Relaxed structures from a DFT study of Cl substituting for Cu at the (101)[010] symmetric tilt grain boundary in θ-CuAl2

They can include metastable forms and reference structures, such as a clean host or a free molecule. Learned potentials proposed many of the starting structures, and made any amorphous part.

A periodic cell (Al112ClCu55), relaxed in r2SCAN with the first 28 atoms held:
168
Lattice="9.0021 -3.8423 0 6.0014 7.6847 0 0 0 26.5595" pbc="T T T"
Cu 6.043 -1.487 0
Al 4.078 0.1 0
Al 10.079 0.101 0
Al 1.006 0.968 0
Al 7.007 0.969 0
Cu 3.042 2.355 0
Cu 9.043 2.356 0
Al 7.079 3.943 0
Al 13.08 3.943 0
Al 4.006 4.811 0
Al 10.007 4.811 0
Cu 6.042 6.198 0
Al 8.067 -1.391 1.569
Al 5.066 2.451 1.569
Al 11.068 2.452 1.569
Al 8.067 6.294 1.569
Cu 8.968 -3.787 1.955
Cu 5.968 0.055 1.955
Cu 11.969 0.055 1.955
Cu 8.968 3.897 1.955
Cu 8.968 -3.787 24.604
Cu 5.968 0.055 24.604
Cu 11.969 0.055 24.604
Cu 8.968 3.897 24.604
Al 8.067 -1.391 24.991
Al 5.066 2.451 24.991
Al 11.068 2.452 24.991
Al 8.067 6.294 24.991
Al 2.099 1.592 2.36
Al 8.097 1.591 2.357
Al 5.099 5.432 2.359
Al 11.101 5.434 2.357
Al 3.966 0.086 3.488
Al 9.964 0.083 3.483
Al 6.965 3.925 3.48
Al 12.968 3.927 3.484
Cu 9.006 -2.252 3.802
Cu 6 1.59 3.799
Cu 11.998 1.592 3.793
Cu 9.001 5.435 3.796
Al 6.962 -0.755 4.162
Al 3.959 3.089 4.159
Al 9.955 3.087 4.163
Al 6.96 6.93 4.163
Al 2.052 1.59 5.35
Al 8.048 1.592 5.335
Al 5.043 5.432 5.335
Al 11.05 5.435 5.337
Cu 3.011 -0.758 5.674
Cu 9.011 -0.758 5.677
Cu 6.004 3.089 5.667
Cu 12.005 3.085 5.666
Al 8.054 -3.105 6.012
Al 5.05 0.747 6.016
Al 11.057 0.746 6.011
Al 8.05 4.587 6.01
Al 6.969 -0.749 7.195
Al 3.959 3.089 7.202
Al 9.971 3.099 7.195
Al 6.973 6.933 7.201
Cu 3.007 0.752 7.546
Cu 9.016 0.761 7.521
Cu 6.009 4.595 7.528
Cu 12.012 4.594 7.528
Al 3.98 -1.586 7.883
Al 9.978 -1.591 7.885
Al 12.955 2.235 7.864
Al 6.976 2.255 7.857
Al 8.056 -3.111 9.012
Al 5.07 0.739 9.023
Al 8.066 4.622 9.046
Al 11.052 0.764 9.069
Cu 6.028 -1.581 9.417
Cu 3.03 2.265 9.441
Cu 9.012 2.276 9.399
Cu 5.997 6.093 9.409
Al 8.056 -0.042 9.692
Al 5.048 3.786 9.714
Al 11.051 3.78 9.721
Al 2.036 -0.094 9.752
Al 9.97 -1.559 10.811
Al 3.966 -1.545 10.899
Al 6.986 2.296 10.856
Al 12.937 2.263 10.895
Cu 6.048 -0.001 11.318
Cu 11.992 0.003 11.342
Cu 9.056 3.841 11.287
Cu 14.961 3.797 11.285
Al 7.381 -2.041 11.498
Al 4.322 1.757 11.487
Al 10.042 1.59 11.58
Al 6.935 5.195 11.57
Al 5.368 -1.26 13.281
Al 10.513 -0.5 13.275
Al 7.935 0.086 13.345
Cl 2.88 0.92 13.281
Cu 6.025 1.584 13.286
Cu 12.012 1.613 13.284
Al 7.935 3.058 13.283
Al 13.479 3.596 13.277
Al 10.728 3.7 13.318
Al 4.931 3.864 13.29
Cu 8.985 5.406 13.284
Al 7.191 7.17 13.294
Al 10.005 1.56 14.985
Al 6.918 5.182 14.998
Al 7.305 -2.099 15.097
Al 4.307 1.75 15.075
Cu 11.983 0.005 15.223
Cu 6.032 -0.005 15.258
Cu 9.043 3.838 15.288
Cu 14.952 3.798 15.287
Al 9.944 -1.559 15.731
Al 3.955 -1.544 15.662
Al 6.978 2.294 15.704
Al 12.927 2.272 15.666
Al 2.025 -0.094 16.805
Al 5.036 3.79 16.846
Al 11.042 3.786 16.837
Al 8.048 -0.048 16.864
Cu 3.013 2.268 17.118
Cu 6.011 -1.573 17.164
Cu 9.001 2.277 17.169
Cu 5.987 6.095 17.158
Al 5.055 0.745 17.543
Al 11.041 0.767 17.493
Al 8.055 4.624 17.522
Al 8.05 -3.107 17.565
Al 3.971 -1.582 18.688
Al 9.97 -1.586 18.675
Al 12.95 2.237 18.701
Al 6.971 2.257 18.707
Cu 2.996 0.756 19.013
Cu 9.008 0.762 19.04
Cu 5.999 4.594 19.035
Cu 11.999 4.593 19.038
Al 6.969 -0.753 19.376
Al 3.953 3.091 19.362
Al 9.969 3.097 19.367
Al 6.968 6.935 19.361
Al 11.051 0.749 20.549
Al 5.038 0.751 20.547
Al 8.048 -3.104 20.552
Al 8.042 4.593 20.55
Cu 3.006 -0.753 20.888
Cu 9.008 -0.757 20.887
Cu 6 3.091 20.896
Cu 12.002 3.088 20.899
Al 2.044 1.59 21.209
Al 8.043 1.593 21.226
Al 5.039 5.433 21.228
Al 11.046 5.438 21.228
Al 6.964 -0.757 22.403
Al 3.956 3.087 22.401
Al 9.955 3.087 22.399
Al 6.96 6.931 22.398
Cu 9.005 -2.252 22.76
Cu 5.999 1.589 22.761
Cu 11.997 1.592 22.768
Cu 8.998 5.436 22.765
Al 3.964 0.085 23.076
Al 9.962 0.084 23.081
Al 6.963 3.926 23.085
Al 12.968 3.929 23.079
Al 2.098 1.589 24.204
Al 8.1 1.586 24.203
Al 5.097 5.432 24.206
Al 11.102 5.432 24.203

A periodic cell (Al112ClCu55), relaxed in r2SCAN with the first 28 atoms held:
168
Lattice="9.0021 -3.8423 0 6.0014 7.6847 0 0 0 26.5595" pbc="T T T"
Cu 6.043 -1.487 0
Al 4.078 0.1 0
Al 10.079 0.101 0
Al 1.006 0.968 0
Al 7.007 0.969 0
Cu 3.042 2.355 0
Cu 9.043 2.356 0
Al 7.079 3.943 0
Al 13.08 3.943 0
Al 4.006 4.811 0
Al 10.007 4.811 0
Cu 6.042 6.198 0
Al 8.067 -1.391 1.569
Al 5.066 2.451 1.569
Al 11.068 2.452 1.569
Al 8.067 6.294 1.569
Cu 8.968 -3.787 1.955
Cu 5.968 0.055 1.955
Cu 11.969 0.055 1.955
Cu 8.968 3.897 1.955
Cu 8.968 -3.787 24.604
Cu 5.968 0.055 24.604
Cu 11.969 0.055 24.604
Cu 8.968 3.897 24.604
Al 8.067 -1.391 24.991
Al 5.066 2.451 24.991
Al 11.068 2.452 24.991
Al 8.067 6.294 24.991
Al 2.097 1.591 2.357
Al 8.1 1.587 2.363
Al 5.098 5.43 2.36
Al 11.097 5.433 2.362
Al 3.96 0.087 3.484
Al 9.965 0.076 3.49
Al 6.959 3.927 3.492
Al 12.964 3.922 3.494
Cu 8.995 -2.257 3.801
Cu 5.993 1.594 3.798
Cu 12 1.589 3.798
Cu 8.993 5.436 3.802
Al 6.951 -0.759 4.158
Al 3.954 3.088 4.16
Al 9.956 3.084 4.157
Al 6.946 6.925 4.167
Al 2.04 1.595 5.343
Al 8.032 1.58 5.332
Al 11.044 5.436 5.347
Al 5.038 5.439 5.359
Cu 8.994 -0.769 5.675
Cu 2.987 -0.742 5.667
Cu 5.991 3.088 5.68
Cu 12 3.086 5.681
Al 8.041 -3.111 6.03
Al 11.044 0.732 6.008
Al 5.036 0.752 6.016
Al 8.025 4.604 6.024
Al 9.913 3.041 7.101
Al 6.946 -0.753 7.185
Al 3.949 3.106 7.216
Al 6.96 6.931 7.227
Cu 8.998 0.742 7.533
Cu 2.998 0.761 7.556
Cu 5.995 4.599 7.555
Cu 12.011 4.592 7.568
Al 3.933 -1.539 7.849
Al 9.966 -1.587 7.888
Al 6.966 2.245 7.882
Al 12.949 2.235 7.908
Al 8.072 -3.072 9.074
Al 5.044 0.781 9.077
Al 11.043 0.767 9.103
Al 8.001 4.572 9.094
Cu 5.989 -1.525 9.422
Cu 3.015 2.276 9.432
Cu 8.995 2.24 9.464
Al 10.575 4.079 9.454
Cu 6.023 6.094 9.47
Al 8.044 -0.069 9.697
Al 2.006 -0.033 9.743
Al 5.09 3.673 9.713
Al 10.009 -1.597 10.898
Al 6.974 2.249 10.927
Al 3.832 -1.394 11.022
Al 13.23 1.996 11.081
Cu 6.017 -0.02 11.316
Cu 3.051 3.77 11.344
Cl 11.533 3.6 11.439
Cu 6.065 7.641 11.36
Al 7.385 -2.017 11.592
Al 9.776 1.108 11.685
Al 4.022 1.44 11.728
Al 7.185 5.242 11.7
Al 8.217 2.912 13.151
Al 5.232 -1.114 13.316
Al 11.134 -1.036 13.332
Al 2.044 -0.112 13.341
Cu 6.069 1.489 13.289
Cu 9.109 5.304 13.316
Cu 9.066 -2.383 13.351
Cu 12.06 1.431 13.399
Al 5.216 6.6 13.376
Al 5.028 3.717 13.484
Al 8.022 -0.08 13.639
Al 11.139 3.756 14.049
Al 4.008 1.368 14.905
Al 9.998 1.351 14.921
Al 7.046 5.25 14.919
Al 7.103 -2.393 14.972
Cu 6.051 -0.035 15.3
Cu 3.087 3.752 15.327
Cu 9.025 3.787 15.287
Cu 6.109 7.625 15.322
Al 6.992 2.265 15.561
Al 3.944 -1.554 15.679
Al 9.958 -1.579 15.695
Al 12.95 2.243 15.724
Al 2.081 -0.09 16.845
Al 8.067 -0.076 16.814
Al 5.112 3.722 16.82
Al 11.055 3.758 16.867
Cu 6.037 -1.586 17.15
Cu 9.024 2.252 17.133
Cu 3.047 2.24 17.159
Cu 6.041 6.081 17.154
Al 8.087 -3.094 17.527
Al 11.071 0.75 17.507
Al 5.082 0.755 17.513
Al 8.078 4.593 17.523
Al 3.993 -1.587 18.685
Al 9.993 -1.591 18.695
Al 6.985 2.249 18.679
Al 12.989 2.242 18.689
Cu 3.024 0.751 19.028
Cu 9.02 0.751 19.012
Cu 6.026 4.587 19.023
Cu 12.027 4.595 19.024
Al 6.975 -0.741 19.359
Al 3.986 3.089 19.367
Al 9.975 3.087 19.361
Al 6.986 6.929 19.366
Al 8.065 -3.098 20.543
Al 5.063 0.743 20.55
Al 11.061 0.744 20.538
Al 8.069 4.58 20.543
Cu 3.017 -0.757 20.889
Cu 9.014 -0.754 20.886
Cu 6.019 3.085 20.889
Cu 12.02 3.084 20.883
Al 2.056 1.589 21.223
Al 8.056 1.59 21.217
Al 5.058 5.43 21.223
Al 11.059 5.432 21.221
Al 6.966 -0.753 22.397
Al 3.968 3.087 22.396
Al 9.969 3.088 22.399
Al 6.969 6.928 22.397
Cu 9.007 -2.252 22.76
Cu 6.008 1.594 22.767
Cu 12.006 1.592 22.761
Cu 9.008 5.431 22.761
Al 3.97 0.085 23.076
Al 9.969 0.084 23.075
Al 6.969 3.93 23.077
Al 12.97 3.927 23.075
Al 2.103 1.585 24.202
Al 8.106 1.588 24.204
Al 5.101 5.431 24.206
Al 11.104 5.431 24.203

A slab (Al112ClCu55), relaxed in r2SCAN with the first 28 atoms held:
168
Lattice="9.0021 -3.8423 0 6.0014 7.6847 0 0 0 38.04" pbc="T T F"
Cu 5.957 0.001 16.125
Cu 11.958 0.001 16.125
Cu 8.958 3.843 16.125
Cu 14.96 3.843 16.125
Al 8.061 -1.443 16.526
Al 5.061 2.399 16.526
Al 11.062 2.399 16.526
Al 8.061 6.241 16.526
Cu 6.03 -1.553 18.077
Al 4.078 0.04 18.078
Al 10.079 0.041 18.078
Al 1.004 0.894 18.084
Al 7.005 0.895 18.084
Cu 3.03 2.289 18.077
Cu 9.031 2.29 18.077
Al 7.079 3.883 18.078
Al 13.08 3.883 18.078
Al 4.005 4.737 18.084
Al 10.006 4.737 18.084
Cu 6.03 6.132 18.077
Al 8.042 -1.456 19.645
Al 5.041 2.386 19.645
Al 11.043 2.386 19.645
Al 8.042 6.228 19.645
Cu 5.951 -0.002 20.035
Cu 11.953 -0.001 20.035
Cu 8.952 3.841 20.035
Cu 14.954 3.84 20.035
Al 7.317 -2.096 6.497
Al 4.313 1.745 6.497
Al 10.318 1.748 6.495
Al 7.31 5.583 6.498
Cu 5.97 -0.024 6.761
Cu 11.971 -0.024 6.76
Cu 8.97 3.818 6.761
Cu 14.972 3.818 6.761
Al 3.99 -1.567 7.146
Al 9.994 -1.566 7.144
Al 6.992 2.277 7.145
Al 12.996 2.276 7.14
Al 2.009 -0.078 8.303
Al 8.011 -0.077 8.304
Al 5.01 3.766 8.303
Al 11.014 3.764 8.303
Cu 5.998 -1.618 8.652
Cu 2.997 2.224 8.653
Cu 8.999 2.224 8.652
Cu 5.997 6.067 8.653
Al 8.016 -3.142 9.005
Al 5.014 0.7 9.006
Al 11.016 0.7 9.005
Al 8.015 4.541 9.006
Al 3.955 -1.642 10.178
Al 9.957 -1.641 10.179
Al 6.956 2.2 10.179
Al 12.957 2.2 10.178
Cu 2.979 0.692 10.529
Cu 8.981 0.693 10.528
Cu 5.98 4.534 10.528
Cu 11.982 4.535 10.527
Al 6.945 -0.802 10.854
Al 3.943 3.042 10.855
Al 9.946 3.041 10.854
Al 6.944 6.883 10.855
Al 8.027 -3.155 12.045
Al 5.027 0.687 12.044
Al 11.028 0.688 12.045
Al 8.026 4.529 12.045
Cu 2.983 -0.812 12.396
Cu 8.984 -0.811 12.396
Cu 5.982 3.031 12.396
Cu 11.984 3.032 12.395
Al 2.024 1.539 12.721
Al 8.026 1.539 12.72
Al 5.024 5.381 12.72
Al 11.027 5.381 12.72
Al 6.94 -0.813 13.909
Al 3.939 3.029 13.91
Al 9.94 3.029 13.908
Al 6.938 6.871 13.908
Cu 8.983 -2.309 14.269
Cu 5.982 1.533 14.27
Cu 11.982 1.534 14.27
Cu 8.982 5.376 14.27
Al 3.95 0.021 14.591
Al 9.95 0.021 14.591
Al 6.948 3.864 14.591
Al 12.951 3.863 14.589
Al 2.083 1.532 15.72
Al 8.083 1.533 15.72
Al 5.082 5.375 15.719
Al 11.085 5.374 15.721
Al 5.079 5.375 20.449
Al 11.083 5.374 20.449
Al 2.077 1.535 20.451
Al 8.082 1.534 20.451
Al 3.946 0.032 21.578
Al 9.948 0.028 21.58
Al 6.948 3.869 21.574
Al 12.949 3.871 21.58
Cu 8.982 -2.304 21.892
Cu 5.984 1.534 21.891
Cu 11.982 1.534 21.896
Cu 8.984 5.377 21.889
Al 3.941 3.029 22.249
Al 9.943 3.032 22.249
Al 6.945 6.875 22.248
Al 6.946 -0.809 22.252
Al 2.029 1.531 23.437
Al 8.037 1.532 23.436
Al 5.039 5.373 23.428
Al 11.037 5.375 23.431
Cu 2.991 -0.816 23.77
Cu 8.989 -0.813 23.785
Cu 5.987 3.023 23.773
Cu 11.988 3.031 23.777
Al 8.032 -3.15 24.12
Al 5.034 0.684 24.117
Al 11.039 0.687 24.129
Al 8.037 4.522 24.106
Al 6.947 -0.803 25.32
Al 3.952 3.019 25.313
Al 9.949 3.04 25.311
Al 6.952 6.871 25.287
Cu 2.989 0.691 25.636
Cu 8.992 0.689 25.648
Cu 5.995 4.521 25.631
Cu 11.991 4.535 25.648
Al 9.952 -1.664 25.989
Al 3.957 -1.644 25.989
Al 6.96 2.183 25.988
Al 12.963 2.184 25.958
Al 11.05 0.683 27.14
Al 8.05 -3.147 27.157
Al 5.037 0.699 27.184
Al 8.053 4.543 27.156
Cu 6.002 -1.64 27.515
Cu 2.986 2.171 27.524
Cu 9.014 2.196 27.51
Cu 6.013 6.017 27.48
Al 2.025 -0.157 27.831
Al 5.037 3.659 27.841
Al 8.06 -0.178 27.872
Al 11.036 3.72 27.87
Al 12.972 2.165 28.93
Al 3.967 -1.624 29.032
Al 6.982 2.183 29.028
Al 9.981 -1.714 29.19
Cu 5.983 -0.128 29.409
Cu 2.972 3.718 29.357
Cu 8.991 3.742 29.376
Cu 5.996 7.557 29.35
Al 7.082 -2.396 29.696
Al 10.036 1.486 29.678
Al 6.967 5.272 29.723
Al 3.886 1.408 29.793
Al 8.015 0.044 30.835
Al 1.894 -0.123 30.947
Al 4.973 3.777 30.87
Al 11.065 3.816 30.892
Cu 12.033 1.505 31.212
Cu 5.972 1.487 31.265
Cu 9.038 5.292 31.262
Al 13.786 3.123 31.376
Al 10.581 -0.439 31.535
Al 7.639 3.262 31.523
Al 4.611 -0.575 31.561
Cl 0.243 -0.099 32.947

A slab (Al112ClCu55), relaxed in r2SCAN with the first 28 atoms held:
168
Lattice="9.0021 -3.8423 0 6.0014 7.6847 0 0 0 38.04" pbc="T T F"
Cu 5.957 0.001 16.125
Cu 11.958 0.001 16.125
Cu 8.958 3.843 16.125
Cu 14.96 3.843 16.125
Al 8.061 -1.443 16.526
Al 5.061 2.399 16.526
Al 11.062 2.399 16.526
Al 8.061 6.241 16.526
Cu 6.03 -1.553 18.077
Al 4.078 0.04 18.078
Al 10.079 0.041 18.078
Al 1.004 0.894 18.084
Al 7.005 0.895 18.084
Cu 3.03 2.289 18.077
Cu 9.031 2.29 18.077
Al 7.079 3.883 18.078
Al 13.08 3.883 18.078
Al 4.005 4.737 18.084
Al 10.006 4.737 18.084
Cu 6.03 6.132 18.077
Al 8.042 -1.456 19.645
Al 5.041 2.386 19.645
Al 11.043 2.386 19.645
Al 8.042 6.228 19.645
Cu 5.951 -0.002 20.035
Cu 11.953 -0.001 20.035
Cu 8.952 3.841 20.035
Cu 14.954 3.84 20.035
Al 7.317 -2.095 6.497
Al 4.313 1.746 6.497
Al 10.318 1.748 6.495
Al 7.31 5.584 6.498
Cu 5.97 -0.024 6.761
Cu 11.972 -0.024 6.76
Cu 8.971 3.818 6.761
Cu 14.973 3.818 6.76
Al 3.991 -1.567 7.146
Al 9.994 -1.566 7.144
Al 6.992 2.277 7.145
Al 12.996 2.276 7.141
Al 2.01 -0.077 8.303
Al 8.012 -0.077 8.304
Al 5.01 3.766 8.303
Al 11.014 3.764 8.303
Cu 5.998 -1.618 8.652
Cu 2.997 2.224 8.653
Cu 8.999 2.224 8.652
Cu 5.997 6.067 8.653
Al 8.016 -3.142 9.005
Al 5.015 0.7 9.005
Al 11.017 0.7 9.005
Al 8.015 4.542 9.006
Al 3.955 -1.642 10.178
Al 9.957 -1.641 10.179
Al 6.956 2.2 10.178
Al 12.957 2.2 10.178
Cu 2.98 0.692 10.529
Cu 8.982 0.693 10.528
Cu 5.98 4.534 10.528
Cu 11.982 4.535 10.527
Al 6.946 -0.801 10.854
Al 3.944 3.042 10.855
Al 9.946 3.041 10.854
Al 6.945 6.883 10.854
Al 8.028 -3.155 12.045
Al 5.027 0.688 12.044
Al 11.028 0.688 12.045
Al 8.027 4.53 12.045
Cu 2.983 -0.811 12.396
Cu 8.985 -0.811 12.396
Cu 5.983 3.031 12.395
Cu 11.985 3.032 12.395
Al 2.025 1.539 12.721
Al 8.026 1.539 12.72
Al 5.024 5.381 12.72
Al 11.028 5.381 12.72
Al 6.941 -0.813 13.909
Al 3.939 3.029 13.91
Al 9.941 3.029 13.908
Al 6.939 6.871 13.908
Cu 8.983 -2.309 14.269
Cu 5.982 1.534 14.27
Cu 11.983 1.534 14.27
Cu 8.983 5.376 14.27
Al 3.95 0.021 14.591
Al 9.95 0.021 14.591
Al 6.949 3.864 14.591
Al 12.952 3.864 14.59
Al 2.083 1.532 15.72
Al 8.083 1.533 15.72
Al 5.082 5.375 15.719
Al 11.085 5.374 15.721
Al 5.08 5.375 20.449
Al 11.083 5.374 20.45
Al 2.078 1.534 20.45
Al 8.082 1.534 20.451
Al 3.946 0.032 21.578
Al 9.948 0.028 21.577
Al 6.947 3.869 21.575
Al 12.949 3.871 21.58
Cu 8.983 -2.306 21.891
Cu 5.984 1.535 21.891
Cu 11.983 1.533 21.897
Cu 8.984 5.376 21.892
Al 9.945 3.032 22.249
Al 6.944 6.875 22.247
Al 6.946 -0.81 22.251
Al 3.942 3.029 22.25
Al 2.029 1.529 23.436
Al 8.037 1.532 23.434
Al 5.039 5.374 23.431
Al 11.038 5.374 23.431
Cu 2.989 -0.817 23.773
Cu 8.989 -0.816 23.781
Cu 5.988 3.025 23.775
Cu 11.989 3.031 23.777
Al 8.035 -3.154 24.12
Al 5.033 0.684 24.114
Al 11.038 0.686 24.126
Al 8.036 4.524 24.112
Al 6.946 -0.805 25.312
Al 3.955 3.021 25.307
Al 9.951 3.038 25.309
Al 6.947 6.869 25.296
Cu 2.989 0.688 25.635
Cu 8.991 0.687 25.64
Cu 5.994 4.525 25.637
Cu 11.994 4.531 25.649
Al 3.956 -1.65 25.988
Al 9.948 -1.668 25.99
Al 6.963 2.186 25.984
Al 12.967 2.187 25.966
Al 11.052 0.682 27.131
Al 8.053 -3.154 27.177
Al 5.049 0.698 27.164
Al 8.046 4.54 27.161
Cu 6.004 -1.646 27.507
Cu 2.995 2.176 27.508
Cu 9.017 2.196 27.5
Cu 6.009 6.019 27.502
Al 2.014 -0.154 27.823
Al 5.041 3.66 27.845
Al 8.065 -0.175 27.861
Al 11.047 3.703 27.875
Al 3.973 -1.625 29.019
Al 6.995 2.182 29.03
Al 12.984 2.164 28.972
Al 9.976 -1.709 29.159
Cu 2.973 3.708 29.349
Cu 6.01 -0.131 29.387
Cu 8.993 3.74 29.371
Cu 5.987 7.559 29.403
Al 7.053 -2.411 29.701
Al 3.995 1.439 29.739
Al 10.019 1.464 29.663
Al 6.946 5.254 29.746
Al 2.058 -0.125 30.726
Al 8.016 0.018 30.847
Al 4.969 3.774 30.896
Al 11.038 3.791 30.893
Cu 12.006 1.483 31.197
Cu 6.008 1.483 31.272
Cu 9.048 5.297 31.26
Al 13.73 3.153 31.446
Al 4.684 -0.601 31.539
Al 10.577 -0.476 31.524
Al 7.658 3.262 31.531
Cl 14.694 3.745 33.257

A slab (Al112ClCu55), relaxed in r2SCAN with the first 28 atoms held:
168
Lattice="9.0021 -3.8423 0 6.0014 7.6847 0 0 0 38.04" pbc="T T F"
Cu 5.957 0.001 16.125
Cu 11.958 0.001 16.125
Cu 8.958 3.843 16.125
Cu 14.96 3.843 16.125
Al 8.061 -1.443 16.526
Al 5.061 2.399 16.526
Al 11.062 2.399 16.526
Al 8.061 6.241 16.526
Cu 6.03 -1.553 18.077
Al 4.078 0.04 18.078
Al 10.079 0.041 18.078
Al 1.004 0.894 18.084
Al 7.005 0.895 18.084
Cu 3.03 2.289 18.077
Cu 9.031 2.29 18.077
Al 7.079 3.883 18.078
Al 13.08 3.883 18.078
Al 4.005 4.737 18.084
Al 10.006 4.737 18.084
Cu 6.03 6.132 18.077
Al 8.042 -1.456 19.645
Al 5.041 2.386 19.645
Al 11.043 2.386 19.645
Al 8.042 6.228 19.645
Cu 5.951 -0.002 20.035
Cu 11.953 -0.001 20.035
Cu 8.952 3.841 20.035
Cu 14.954 3.84 20.035
Al 7.315 -2.095 6.498
Al 4.314 1.747 6.499
Al 10.316 1.748 6.495
Al 7.311 5.586 6.498
Cu 5.968 -0.024 6.763
Cu 11.97 -0.023 6.761
Cu 8.969 3.819 6.761
Cu 14.971 3.819 6.762
Al 3.99 -1.567 7.146
Al 9.992 -1.566 7.146
Al 6.991 2.277 7.146
Al 12.993 2.276 7.143
Al 2.009 -0.077 8.304
Al 8.011 -0.077 8.305
Al 5.009 3.767 8.304
Al 11.012 3.764 8.303
Cu 5.996 -1.618 8.653
Cu 2.996 2.225 8.653
Cu 8.997 2.225 8.653
Cu 5.996 6.068 8.653
Al 8.015 -3.141 9.007
Al 5.014 0.701 9.007
Al 11.015 0.702 9.005
Al 8.014 4.543 9.006
Al 3.954 -1.641 10.179
Al 9.956 -1.64 10.179
Al 6.955 2.201 10.18
Al 12.955 2.2 10.179
Cu 2.978 0.693 10.528
Cu 8.98 0.693 10.529
Cu 5.979 4.535 10.528
Cu 11.981 4.535 10.527
Al 6.945 -0.802 10.855
Al 3.943 3.042 10.855
Al 9.946 3.041 10.855
Al 6.943 6.884 10.855
Al 8.027 -3.154 12.044
Al 5.026 0.688 12.044
Al 11.028 0.688 12.044
Al 8.026 4.531 12.043
Cu 2.982 -0.81 12.396
Cu 8.983 -0.81 12.396
Cu 5.983 3.032 12.396
Cu 11.984 3.033 12.396
Al 2.024 1.539 12.72
Al 8.025 1.539 12.721
Al 5.024 5.382 12.72
Al 11.027 5.381 12.72
Al 6.94 -0.813 13.91
Al 3.939 3.03 13.909
Al 9.941 3.029 13.909
Al 6.939 6.871 13.909
Cu 8.982 -2.309 14.269
Cu 5.982 1.534 14.27
Cu 11.983 1.534 14.27
Cu 8.982 5.376 14.269
Al 3.948 0.021 14.591
Al 9.95 0.022 14.591
Al 6.949 3.865 14.591
Al 12.951 3.864 14.59
Al 2.082 1.533 15.721
Al 8.083 1.533 15.721
Al 5.083 5.375 15.72
Al 11.084 5.375 15.72
Al 11.083 5.371 20.449
Al 2.077 1.535 20.451
Al 8.083 1.533 20.454
Al 5.08 5.377 20.451
Al 3.945 0.029 21.573
Al 9.951 0.027 21.585
Al 6.947 3.869 21.576
Al 12.952 3.87 21.58
Cu 8.982 -2.305 21.893
Cu 5.982 1.533 21.892
Cu 11.985 1.532 21.898
Cu 8.984 5.372 21.896
Al 6.944 6.875 22.245
Al 6.944 -0.812 22.257
Al 3.942 3.027 22.25
Al 9.944 3.027 22.251
Al 2.031 1.53 23.433
Al 8.037 1.532 23.439
Al 5.042 5.375 23.439
Al 11.038 5.366 23.433
Cu 2.989 -0.816 23.768
Cu 8.992 -0.816 23.789
Cu 5.988 3.027 23.778
Cu 11.995 3.024 23.777
Al 8.047 -3.164 24.12
Al 5.036 0.687 24.117
Al 11.045 0.681 24.128
Al 8.038 4.526 24.121
Al 6.953 -0.812 25.312
Al 3.954 3.032 25.318
Al 9.956 3.04 25.308
Al 6.954 6.87 25.324
Cu 2.991 0.683 25.626
Cu 5.996 4.534 25.646
Cu 12.006 4.523 25.64
Cu 9 0.683 25.658
Al 3.962 -1.654 25.982
Al 9.948 -1.679 25.997
Al 6.959 2.192 25.984
Al 12.967 2.182 25.993
Al 8.053 -3.16 27.207
Al 5.042 0.685 27.158
Al 11.046 0.672 27.173
Al 8.039 4.553 27.17
Cu 6.014 -1.659 27.498
Cu 3.001 2.17 27.501
Cu 9.001 2.217 27.492
Cu 6.003 6.023 27.546
Al 11.021 3.714 27.849
Al 2.025 -0.155 27.855
Al 8.061 -0.164 27.87
Al 5.028 3.657 27.857
Al 3.971 -1.63 29.007
Al 12.927 2.146 28.954
Al 6.991 2.184 29.041
Al 9.958 -1.703 29.087
Cu 6.006 -0.136 29.364
Cu 2.946 3.657 29.413
Cu 8.979 3.752 29.383
Cu 6.008 7.581 29.467
Al 7.033 -2.423 29.733
Al 3.954 1.365 29.722
Al 10.002 1.479 29.673
Al 6.95 5.285 29.788
Al 7.974 0.015 30.849
Al 2.016 -0.06 30.939
Al 4.966 3.776 30.891
Al 11.027 3.788 30.891
Cu 11.941 1.433 31.244
Cu 5.983 1.488 31.261
Cu 9.034 5.316 31.275
Al 13.685 3.054 31.391
Al 4.739 -0.653 31.504
Al 10.523 -0.565 31.497
Al 7.639 3.27 31.544
Cl 1.637 1.417 32.86
